Relaxed point defects in LaMn7O12 (Im-3)

Each is one defect in a periodic cell, named by the atoms that it adds and removes. Nearby atoms may have rearranged, and its site needn't be the most stable one. Unless it was free, the lattice is the bulk crystal's, which may come from another functional.

One O vacancy (La4Mn28O47, net moment 114 μB), relaxed in r2SCAN:
79
Lattice="7.4572 7.4572 0 0 -7.4572 7.4572 7.4572 0 -7.4572" pbc="T T T"
O 11.296 2.468 -6.033
O 11.207 5.055 -6.028
Mn 9.42 1.862 -5.622
Mn 13.073 5.615 -5.592
O 7.457 -1.125 -5.295
O 8.835 3.603 -5.024
O 13.535 3.686 -5.008
O 9.831 1.393 -3.795
O 12.47 1.407 -3.777
O 9.904 6.021 -3.759
Mn 7.457 3.736 -3.686
La 11.21 3.728 -3.727
O 12.546 6.026 -3.74
Mn 7.457 -0.064 -3.64
O 13.464 3.699 -2.389
O 8.897 3.756 -2.409
O 7.457 1.371 -2.275
O 7.457 -1.41 -2.151
Mn 13.026 1.847 -1.856
Mn 5.612 1.873 -1.858
Mn 9.302 1.873 -1.858
Mn 9.341 5.595 -1.874
Mn 5.604 -1.904 -1.823
Mn 9.31 -1.904 -1.823
O 11.155 2.402 -1.401
O 11.198 5.037 -1.433
O 2.319 -0.013 -1.325
O 5.181 -0.024 -1.318
O 9.733 -0.024 -1.318
O 12.595 -0.013 -1.325
Mn 3.76 0.04 -0.025
La 7.457 -0.021 0.011
Mn 11.155 0.04 -0.025
Mn 3.823 3.755 -0.001
Mn 11.092 3.755 -0.001
O 6.13 5.141 0.018
O 8.785 5.141 0.018
O 6.172 -5.203 0.088
O 8.743 -5.203 0.088
O 6.135 -2.344 0.071
O 8.779 -2.344 0.071
O 6.158 2.317 0.058
O 8.757 2.317 0.058
Mn 7.457 3.734 0.075
Mn 7.457 -3.756 0.159
O 2.346 0.069 1.293
O 5.164 0.059 1.299
O 9.751 0.059 1.299
O 12.568 0.069 1.293
O 3.618 -4.989 1.424
O 3.708 -2.402 1.43
Mn 5.494 -5.596 1.836
Mn 5.58 -1.878 1.872
Mn 9.335 -1.878 1.872
Mn 1.842 -1.842 1.865
Mn 5.619 1.868 1.874
Mn 9.295 1.868 1.874
O 7.457 -1.347 2.343
O 7.457 1.289 2.315
O 6.08 -3.854 2.433
O 1.379 -3.771 2.449
O 2.444 -6.05 3.68
O 5.084 -6.065 3.662
La 3.705 -3.729 3.731
O 2.368 -1.431 3.717
O 5.011 -1.437 3.698
Mn 3.695 -0.019 3.662
Mn 7.457 -0.017 3.734
Mn 11.219 -0.019 3.662
Mn 7.457 3.619 3.791
O 6.018 -3.701 5.049
O 1.45 -3.759 5.069
O 7.457 1.327 5.123
O 7.457 -1.308 5.164
Mn 1.888 -5.61 5.601
Mn 5.573 -1.862 5.583
O 3.716 -2.42 6.024
O 3.759 -5.055 6.057
La 7.457 -0.03 7.372
